Relaxed surfaces of Hg7CuS8Zn7GdSe8 (Cm)

Miller indices refer to the conventional cell with roughly a = 14.2 Å, b = 8.2 Å, c = 14.2 Å, beta = 109.3°. A slab's termination, or an adsorbate's site, needn't be the most stable one. Unless it was free, the lattice is the bulk crystal's, which may come from another functional.

A (010) slab (3 Cu, 3 Gd, 21 Hg, 24 S, 24 Se and 21 Zn atoms, net moment 21 μB), relaxed in r2SCAN with the first 32 atoms held:
96
Lattice="14.1908 0 0 4.7323 13.4337 0 0 0 25.8007" pbc="T T F"
Se 3.624 2.48 11.818
S 17.861 12.756 11.792
Zn 3.668 0.009 11.934
Zn 10.916 -0.001 11.929
Hg 8.489 3.418 11.865
Hg 15.22 3.564 11.854
Se 10.937 2.495 11.951
S 8.249 5.959 11.959
Zn 6.034 6.726 11.981
Zn 13.283 6.716 11.987
Se 13.303 9.212 11.965
S 10.615 12.676 11.957
S 15.495 6.039 12.124
Se 5.99 9.197 12.098
Hg 10.856 10.135 12.051
Hg 17.587 10.281 12.061
S 7.397 2.448 14.009
S 14.216 2.583 14.009
Gd 4.974 3.411 14.009
Zn 12.05 3.358 14.009
Se 12.09 5.857 14.009
Se 4.758 6.14 14.009
Hg 9.602 6.725 14.009
Cu 16.519 6.804 14.009
S 16.557 9.079 14.009
S 9.443 9.296 14.009
Zn 14.459 10.018 14.009
Zn 7.26 10.101 14.009
Se 14.568 12.519 14.009
Se 7.317 12.584 14.009
Hg 12.051 13.272 14.009
Hg 4.733 13.429 14.009
Se 5.981 9.038 7.575
Se 3.885 2.586 7.711
S 15.381 5.923 7.673
S 8.265 5.984 7.66
S 10.617 12.782 7.678
Se 10.988 2.507 7.792
Se 13.439 9.172 7.783
S 17.929 12.848 7.793
Hg 11.32 10.497 8.143
Hg 1.551 3.521 8.333
Hg 8.749 3.62 8.263
Hg 3.87 10.49 8.3
Zn 3.966 0.31 8.428
Zn 6.284 6.796 8.373
Zn 13.475 6.856 8.432
Zn 11.223 0.217 8.483
Hg 7.163 0.039 9.8
Cu 13.989 0.101 9.804
Zn 4.872 3.323 9.81
Zn 12.053 3.299 9.847
Hg 9.501 6.681 9.764
Hg 16.472 6.659 9.827
S 9.712 9.257 9.847
Gd 7.251 10.113 9.791
S 14.166 2.376 9.897
S 7.078 2.589 9.898
S 16.591 9.247 9.916
Zn 14.42 10.028 9.868
Se 7.066 12.867 9.931
Se 4.868 5.802 10.008
Se 12.037 5.801 10.023
Se 14.406 12.538 9.965
S 15.455 5.907 15.808
Se 10.886 2.469 16.02
S 8.222 5.924 16.036
Zn 6.014 6.725 16.047
Se 6.031 9.206 15.951
Se 13.197 9.179 16.001
Hg 17.612 10.219 16.027
Zn 13.281 6.667 16.061
S 10.613 12.65 16.081
Zn 8.372 13.337 16.139
Zn 15.633 13.396 16.125
Hg 10.651 10.101 16.173
S 17.843 12.724 16.193
Se 3.682 2.431 16.265
Hg 8.42 3.37 16.309
Hg 15.247 3.401 16.315
Hg 2.698 6.994 17.499
Zn 14.687 10.262 17.549
Cu 0.303 0.366 17.557
Zn 12.4 3.475 17.611
Hg 9.994 6.783 17.596
Hg 7.547 0.266 17.682
Zn 5.23 3.606 17.691
Se 12.273 5.827 18.149
Se 7.117 12.688 18.105
Se 5.029 5.953 18.153
Se 14.532 12.576 18.16
S 14.229 2.411 18.344
S 9.521 9.203 18.302
S 16.625 9.337 18.277
Gd 7.081 10.034 18.315
S 7.151 2.636 18.373

A (010) slab (3 Cu, 3 Gd, 21 Hg, 24 S, 24 Se and 21 Zn atoms, net moment 21 μB), relaxed in r2SCAN with the first 48 atoms held:
96
Lattice="14.1908 0 0 4.7323 13.4337 0 0 0 27.9662" pbc="T T F"
S 15.495 6.039 11.766
Se 5.99 9.197 11.792
Hg 10.856 10.135 11.84
Hg 17.587 10.281 11.829
Se 10.937 2.495 11.939
S 8.249 5.959 11.931
Zn 6.034 6.726 11.909
Zn 13.283 6.716 11.903
Se 13.303 9.212 11.926
S 10.615 12.676 11.934
Zn 3.668 0.009 11.956
Zn 10.916 -0.001 11.961
Hg 8.489 3.418 12.025
Hg 15.22 3.564 12.036
Se 3.624 2.48 12.073
S 17.861 12.756 12.098
Hg 7.236 0.009 13.983
Cu 14.153 0.087 13.983
S 14.191 2.362 13.983
S 7.077 2.58 13.983
Zn 12.093 3.301 13.983
Zn 4.894 3.384 13.983
Se 12.202 5.803 13.983
Se 4.951 5.867 13.983
Hg 9.685 6.555 13.983
Hg 2.367 6.712 13.983
S 9.763 9.165 13.983
S 16.582 9.299 13.983
Gd 7.34 10.127 13.983
Zn 14.416 10.075 13.983
Se 14.456 12.574 13.983
Se 7.124 12.857 13.983
Se 3.624 2.48 15.894
Hg 8.489 3.418 15.941
Hg 15.22 3.564 15.93
S 17.861 12.756 15.868
Zn 3.668 0.009 16.01
Zn 10.916 -0.001 16.005
Se 10.937 2.495 16.027
S 8.249 5.959 16.035
Se 13.303 9.212 16.041
S 10.615 12.676 16.033
Zn 6.034 6.726 16.057
Zn 13.283 6.716 16.063
Hg 10.856 10.135 16.127
Hg 17.587 10.281 16.137
S 15.495 6.039 16.2
Se 5.99 9.197 16.174
Se 3.871 2.352 7.563
Se 13.557 9.276 7.811
S 10.758 13.006 7.774
S 15.627 6.363 7.894
Hg 2.156 4.129 7.972
Hg 11.654 10.825 8.012
Zn 4.001 0.119 8.511
Zn 13.602 7.007 8.551
S 14.222 2.844 9.51
S 9.496 9.523 9.576
S 7.617 2.719 9.743
S 16.722 9.219 9.815
Gd 5.122 3.458 9.863
Se 11.93 5.974 9.928
Se 4.802 6.13 9.92
Cu 16.592 6.975 9.917
Zn 14.652 10.131 9.921
Se 14.646 12.589 9.911
Hg 7.55 0.193 9.967
Se 7.12 12.635 9.966
Zn 12.297 3.643 10.348
Hg 9.534 7.254 10.35
Zn 7.521 10.291 10.328
Hg 14.112 0.648 10.398
Hg 14.112 0.648 17.568
Zn 12.297 3.643 17.619
Hg 9.534 7.254 17.617
Zn 7.521 10.291 17.638
Hg 7.55 0.193 17.999
Se 11.93 5.974 18.038
Se 4.802 6.13 18.047
Cu 16.592 6.975 18.049
Zn 14.652 10.131 18.046
Se 7.12 12.635 18
Gd 5.122 3.458 18.103
Se 14.646 12.589 18.055
S 7.617 2.719 18.223
S 16.722 9.219 18.151
S 9.496 9.523 18.39
S 14.222 2.844 18.456
Zn 13.602 7.007 19.415
Zn 4.001 0.119 19.456
Hg 2.156 4.129 19.994
Hg 11.654 10.825 19.954
S 15.627 6.363 20.072
Se 13.557 9.276 20.155
S 10.758 13.006 20.193
Se 3.871 2.352 20.403

A (31-1) slab (3 Cu, 3 Gd, 21 Hg, 24 S, 24 Se and 21 Zn atoms, net moment 21 μB), relaxed in r2SCAN with the first 32 atoms held:
96
Lattice="14.2043 0 0 -4.76 13.3971 0 0 0 26.0026" pbc="T T F"
Se 1.079 4.284 11.799
S 13.001 1.081 11.937
Hg 6.092 3.391 11.865
Hg 10.385 10.126 11.95
Zn 3.68 0.083 11.953
Zn 10.879 0.15 11.957
S 5.878 0.846 11.977
Cu 12.947 3.358 11.961
Se 8.541 4.309 11.953
Zn 1.279 6.736 11.968
Zn 8.465 6.801 11.957
S 3.479 7.545 11.962
S 10.635 7.566 11.962
Se 6.251 11.035 11.974
Hg 3.8 10.097 12.089
Se -1.158 11.02 12.101
S 11.912 4.157 13.825
Hg 9.26 13.304 13.901
Hg 7.226 0.064 14.028
Se 2.499 0.74 14.015
Se 9.708 0.95 14.016
Zn 9.711 3.45 13.983
Gd 2.55 3.476 13.963
S 5.023 4.3 14.047
Hg 4.854 6.889 14.012
Se 0.185 7.631 14.021
Se 7.352 7.667 14.014
Zn 0.081 10.122 14.046
Zn 7.344 10.15 14.046
S 2.294 10.895 14.018
Hg -2.366 6.692 14.079
S 9.534 10.828 14.203
S 3.549 7.459 7.642
Se -1.371 11.181 7.563
S 5.83 0.857 7.666
S 12.971 0.877 7.669
Se 1.495 4.159 7.711
S 10.622 7.818 7.732
Se 8.636 4.384 7.84
Se 6.251 11.038 7.794
Hg 4.092 9.783 8.228
Hg 6.418 3.193 8.255
Zn -0.924 13.384 8.331
Hg -0.813 3.231 8.41
Zn 1.669 6.435 8.353
Zn 8.766 6.732 8.406
Cu -3.232 9.919 8.375
Zn 6.313 13.351 8.436
Hg 11.616 6.616 9.632
Hg 7.052 0.081 9.734
Gd -0.04 10.144 9.709
Hg 14.118 0.049 9.789
Hg 4.756 6.738 9.779
Zn 7.316 10.2 9.832
S 9.511 10.912 9.767
Zn 2.451 3.474 9.851
Zn 9.672 3.483 9.871
S 4.673 4.198 9.913
Se 0.109 7.388 9.896
S 2.473 10.919 9.921
Se 2.466 1.001 10.025
Se 9.582 0.986 10.001
Se 7.234 7.707 10
S 11.859 4.172 10.137
Se -1.292 10.966 15.891
S 5.841 0.881 16.043
Se 8.565 4.343 16.013
S 10.611 7.821 16.029
Zn 3.659 0.029 16.07
Zn 10.834 0.088 16.093
S 13.014 0.885 16.087
Hg 12.86 3.47 16.059
Zn 1.246 6.91 16.148
Zn 8.49 6.875 16.09
S 3.482 7.569 16.126
Se 6.084 10.986 16.052
Hg 3.498 10.124 16.176
Cu 10.525 10.118 16.156
Hg 6.083 3.431 16.331
Se 1.281 4.369 16.298
Zn 7.699 9.912 17.509
Zn 9.967 3.205 17.594
Hg 11.882 6.429 17.588
Hg -4.367 13.086 17.592
Hg 2.774 13.366 17.636
Zn 2.864 3.175 17.689
Hg 5.174 6.535 17.692
Se 2.693 0.828 18.177
Se 9.819 0.897 18.201
Se 0.065 7.614 18.179
Se 7.446 7.611 18.176
S 9.692 10.721 18.194
Gd -0.25 10.293 18.276
S 2.234 10.974 18.286
S 11.887 4.12 18.362
S 4.781 4.154 18.375

A (101) slab (3 Cu, 3 Gd, 21 Hg, 24 S, 24 Se and 21 Zn atoms, net moment 21 μB), relaxed in r2SCAN with the first 32 atoms held:
96
Lattice="8.2036 0 0 0 23.2066 0 0 0 26.0194" pbc="T T F"
S 2.217 1.258 11.828
S 5.987 1.258 11.828
S 2.049 13.03 11.806
S 6.154 13.03 11.806
Cu 4.102 23.187 11.797
Hg 0 0.002 11.895
Zn 4.102 5.62 12.02
Hg 0 11.484 11.965
Gd 0 17.177 11.989
Zn 4.102 17.257 11.964
Se 2.191 18.816 11.966
Se 6.012 18.816 11.966
Zn 0 5.617 12.092
Se 2.044 7.027 12.08
Se 6.159 7.027 12.08
Hg 4.102 11.515 12.152
Hg 1.947 2.915 13.688
Hg 6.256 2.915 13.688
Se 4.102 21.59 13.745
S 4.102 4.302 13.906
S 4.102 15.943 13.884
Hg 2.144 14.305 14.018
Hg 6.06 14.305 14.018
Zn 2.074 20.211 14.006
Zn 6.129 20.211 14.006
S 0 4.45 14.072
Zn 2.022 8.488 14.103
Zn 6.181 8.488 14.103
Se 0 9.958 14.113
Se 0 21.591 14.08
Se 4.102 9.898 14.222
S 0 15.758 14.177
S 2.071 7.286 7.548
S 6.133 7.286 7.548
S 1.79 18.576 7.659
S 6.413 18.576 7.659
Se 2.059 1.481 7.841
Se 6.145 1.481 7.841
Gd 4.102 11.011 7.772
Se 2.072 12.827 7.829
Se 6.132 12.827 7.829
Hg 4.102 17.964 7.954
Hg 0 6.019 8.306
Hg 4.102 5.996 8.288
Zn 0 0.379 8.436
Zn 0 11.818 8.441
Cu 0 17.533 8.436
Zn 4.102 0.38 8.512
Hg 2.13 20.359 9.317
Hg 6.074 20.359 9.317
Se 0 15.548 9.721
Hg 1.997 8.375 9.85
Hg 6.207 8.375 9.85
S 0 10.027 9.821
S 0 21.744 9.753
Zn 2.16 14.333 9.854
Zn 6.044 14.333 9.854
Se 4.102 15.8 9.936
S 4.102 21.812 9.929
Zn 2.059 2.666 9.959
Zn 6.145 2.666 9.959
Se 0 4.133 10.101
Se 4.102 4.135 10.055
S 4.102 9.94 10.063
S 1.876 7.053 15.903
S 6.328 7.053 15.903
S 2.059 18.803 15.917
S 6.145 18.803 15.917
Cu 0 5.701 16.019
Se 1.871 1.467 16.08
Se 6.333 1.467 16.08
Hg 4.102 5.8 16.117
Se 2.065 12.736 16.135
Se 6.139 12.736 16.135
Hg 4.102 17.211 16.145
Zn 0 23.075 16.115
Gd 4.102 23.11 16.084
Zn 0 11.333 16.208
Zn 4.102 11.315 16.298
Hg 0 17.311 16.339
Hg 2.039 8.909 17.538
Hg 6.164 8.909 17.538
Zn 1.95 3.399 17.568
Zn 6.254 3.399 17.568
Zn 2.049 14.619 17.618
Zn 6.154 14.619 17.618
Hg 1.984 20.637 17.578
Hg 6.219 20.637 17.578
Se 4.102 4.231 18.245
Se 0 4.555 18.175
S 4.102 10.12 18.248
S 0 10.208 18.195
S 0 21.957 18.173
Se 4.102 15.702 18.281
S 4.102 21.728 18.348
Se 0 15.664 18.357
